Relaxed surfaces of Ba2GaTaO6 (Fm-3m)

Miller indices refer to the conventional cell with roughly a = 8.1 Å. A slab's termination, or an adsorbate's site, needn't be the most stable one. Unless it was free, the lattice is the bulk crystal's, which may come from another functional.

A (311) slab (20 Ba, 10 Ga, 60 O and 10 Ta atoms), relaxed in r2SCAN with the first 38 atoms held:
100
Lattice="9.8739 0 0 3.2913 10.9161 0 0 0 27.954" pbc="T T F"
O 7.412 3.72 12.14
O 9.057 9.178 12.14
O 1.658 1 12.158
Ba 6.583 0.992 12.154
O 2.475 3.708 12.158
O 3.304 6.458 12.158
Ba 8.228 6.45 12.154
O 4.12 9.166 12.158
Ta 3.291 1.985 12.762
Ta 4.937 7.443 12.762
O 9.045 0.25 13.383
O 4.108 0.261 13.365
O 4.925 2.97 13.365
Ba 9.874 2.977 13.369
O 5.754 5.719 13.365
O 10.691 5.708 13.383
O 6.57 8.428 13.365
Ba 11.52 8.435 13.369
Ga 6.583 3.969 13.977
Ga 8.228 9.428 13.977
O 2.475 2.231 14.571
O 7.412 2.22 14.589
Ba 3.291 4.962 14.585
O 8.241 4.969 14.589
O 4.12 7.689 14.571
O 9.057 7.678 14.589
Ba 4.937 10.42 14.585
O 9.886 10.427 14.589
Ta 8.228 0.496 15.192
Ta 9.874 5.954 15.192
Ba 4.937 1.489 15.8
O 9.862 1.481 15.796
O 5.754 4.219 15.814
O 10.691 4.231 15.796
Ba 6.583 6.947 15.8
O 11.507 6.939 15.796
O 7.399 9.677 15.814
O 12.336 9.689 15.796
O 2.512 5.343 6.835
Ta 3.781 5.121 8.089
O 5.184 6.468 8.265
O 4.357 3.405 8.391
Ba 10.111 5.931 8.426
Ba 8.28 0.438 8.551
O 3.542 0.71 8.591
O 9.194 3.099 8.584
O 10.813 8.606 8.631
Ga 4.981 1.533 9.235
Ga 6.682 6.763 9.365
Ba 1.744 2.237 9.491
O 6.647 2.374 9.646
O 2.693 5.359 9.592
O 8.146 7.885 9.555
O 7.463 5.143 9.663
O 9.187 10.661 9.722
Ba 3.287 8.148 9.778
O 3.941 10.692 9.751
Ta 8.321 3.41 10.213
Ta 9.867 8.939 10.252
Ba 6.556 10.028 10.672
O 9.927 4.453 10.858
O 10.67 7.115 10.896
O 5.726 7.204 10.914
O 9.002 1.739 10.979
O 4.171 1.827 11.009
O 11.458 9.857 10.975
Ba 5.028 4.387 11.079
Ga 0.012 0.023 11.533
Ga 11.485 5.461 11.611
Ga 1.68 2.478 16.343
Ga 3.279 7.916 16.421
Ba 8.137 3.552 16.875
O 8.994 6.112 16.945
O 7.439 0.735 17.04
O 4.164 6.2 16.975
O 4.998 8.998 16.979
O 2.495 0.824 17.058
O 3.238 3.486 17.095
Ba 9.901 8.827 17.282
Ta 4.844 4.529 17.741
Ta 6.589 9.916 17.702
O 2.642 8.163 18.203
O 7.269 8.194 18.232
Ba 3.296 10.707 18.176
O 5.702 2.796 18.291
O 6.518 5.565 18.308
O 5.019 0.054 18.399
O 10.472 2.58 18.362
Ba 11.421 5.702 18.463
Ga 6.483 1.176 18.589
Ga 8.185 6.406 18.719
O 5.643 10.249 19.323
O 3.971 4.84 19.37
O 9.624 7.229 19.363
Ba 4.885 7.501 19.403
Ba 3.054 2.008 19.528
O 8.809 4.534 19.563
O 7.981 1.471 19.689
Ta 9.384 2.818 19.865
O 10.653 2.596 21.119

A (311) slab (10 Ba, 5 Ga, 30 O and 5 Ta atoms), relaxed in r2SCAN with the first 20 atoms held:
50
Lattice="5.7007 0 0 -2.8504 9.4536 0 0 0 27.3599" pbc="T T F"
Ta 2.85 7.735 11.546
O -1.436 9.014 12.149
O 1.436 9.014 12.149
O 0 4.291 12.168
Ba 2.85 4.297 12.154
Ga 2.85 0.859 12.762
O 1.415 2.158 13.374
O 4.286 2.158 13.374
Ba 0 6.875 13.369
O 2.85 6.882 13.356
Ta 0 3.438 13.977
Ba 0 0 14.585
O -1.415 4.717 14.58
O 1.415 4.717 14.58
O 0 9.447 14.598
Ga 2.85 6.016 15.192
O 0 2.585 15.786
Ba 2.85 2.578 15.8
O -1.415 7.315 15.805
O 1.415 7.315 15.805
Ga 0 0.311 8.075
O 1.489 1.333 8.465
O 4.212 1.333 8.465
Ba 2.85 5.995 8.524
O 0 6.143 8.589
Ta 2.85 2.489 9.258
O 1.507 3.846 9.615
O 4.193 3.846 9.615
Ba 0 8.446 9.644
O 2.85 8.591 9.615
Ga 0 5.161 10.171
O 2.85 1.705 10.93
O -1.484 6.469 10.901
O 1.484 6.469 10.901
Ba 0 1.765 11.046
Ta 0 8.601 16.466
O 1.437 0.431 16.972
O 4.263 0.431 16.972
O 2.85 5.09 16.963
Ba 0 5.194 17.214
Ga 0 1.646 17.813
O 0 7.887 18.225
O 1.494 2.849 18.314
O 4.207 2.849 18.314
Ba 2.85 7.698 18.441
Ta 2.85 4.318 18.697
O 0 0.588 19.391
Ba 2.85 0.783 19.449
O -1.536 5.378 19.451
O 1.536 5.378 19.451

A (210) slab (24 Ba, 12 Ga, 72 O and 12 Ta atoms), relaxed in r2SCAN:
120
Lattice="9.8739 0 0 -3.2913 14.7192 0 0 0 26.6164" pbc="T T F"
O -0.981 9.491 7.604
Ba 0.235 2.118 7.944
O 5.221 2.239 7.895
Ba 3.261 9.722 7.908
O 1.27 11.509 7.876
O 7.635 3.343 8.481
O -1.225 6.625 8.525
O -2.158 14.498 8.62
Ta -0.332 8.316 8.783
O 5.75 10.558 8.787
O 2.624 14.478 8.783
Ta 6.596 1.58 8.91
O 2.353 3.264 8.87
O 4.172 7.059 8.94
Ba -1.505 11.847 8.918
Ga 2.014 12.73 8.907
O 1.491 8.297 9.054
Ba 4.664 4.523 9.235
Ga 8.289 4.915 9.17
O 8.406 0.861 9.502
Ba 3.357 0.824 9.555
Ba 6.347 8.084 9.663
O 3.402 11.801 9.737
O -0.006 4.354 9.858
Ga -3.122 14.632 10.212
O -0.87 9.018 10.432
O 0.819 12.944 10.374
Ta 5.104 11.125 10.465
O 5.909 12.899 10.516
O 0.852 1.834 10.64
O 5.935 1.979 10.59
Ta 1.709 3.658 10.614
O 7.218 5.389 10.606
Ga 3.384 7.269 10.603
O 4.08 9.278 10.595
O 2.454 5.492 10.683
Ba 1.684 10.313 11.348
O 6.63 10.25 11.396
O -1.598 14 11.376
O 3.352 2.95 11.453
Ba 0.029 6.509 11.633
Ba 3.435 14.018 11.552
Ba 8.311 2.819 11.684
O 4.926 6.591 11.659
O 4.182 0.36 12.222
O 2.361 7.763 12.248
O -0.757 11.394 12.18
Ta -0.005 13.259 12.202
O 7.402 7.634 12.349
Ga -1.674 9.613 12.323
O 4.249 11.489 12.364
Ga 4.886 2.212 12.517
O 0.831 3.996 12.486
Ta 6.526 5.813 12.46
O 8.945 0.386 12.605
O 5.756 4.02 12.557
O 1.683 12.507 13.117
O -0.019 8.842 13.237
Ba 4.948 8.909 13.211
Ba 1.587 1.389 13.315
O 8.233 5.134 13.332
Ba 6.627 12.586 13.253
Ba 3.267 5.067 13.358
O 6.531 1.469 13.451
O 2.459 9.956 14.011
O -0.73 13.589 13.963
Ta 1.689 8.163 14.109
O 7.384 9.98 14.082
Ga 3.328 11.764 14.052
O 3.966 2.486 14.204
Ga 0.015 4.362 14.246
O 0.813 6.342 14.219
O 5.854 6.213 14.32
O 4.033 13.616 14.347
Ta 8.219 0.717 14.367
O 8.972 2.582 14.388
O 3.288 7.385 14.91
Ba 8.186 7.466 14.935
Ba -0.096 11.156 14.885
Ba 1.488 14.677 15.016
O 4.862 11.026 15.115
O 1.585 3.726 15.172
Ba 6.531 3.663 15.221
O 6.522 14.694 15.192
O 5.761 8.484 15.885
O -2.511 12.142 15.928
O 4.135 4.698 15.973
Ga 4.831 6.706 15.966
O 0.997 8.586 15.962
Ta 6.505 10.317 15.955
O 2.28 11.997 15.978
O 2.306 1.077 16.052
Ta 3.11 2.851 16.103
O -0.789 4.958 16.137
O 7.396 1.032 16.195
Ga -1.829 14.062 16.357
O -1.653 9.622 16.71
O 4.813 2.175 16.831
Ba 1.868 5.891 16.905
Ba 4.858 13.152 17.013
O -0.191 13.114 17.066
Ba 3.551 9.453 17.333
Ga -0.075 9.06 17.399
O 6.723 5.678 17.514
O 4.042 6.917 17.628
Ga 6.201 1.246 17.662
Ba -0.154 2.129 17.65
O 5.861 10.712 17.698
Ta 1.619 12.396 17.658
O 2.464 3.418 17.781
Ta 8.547 5.659 17.786
O 2.3 14.217 17.786
O -2.792 14.197 17.949
O -0.434 7.351 18.043
O 0.58 10.632 18.088
Ba -1.894 11.857 18.625
O 6.945 2.467 18.693
Ba 4.953 4.254 18.66
O 2.994 11.737 18.674
O -0.678 4.485 18.965
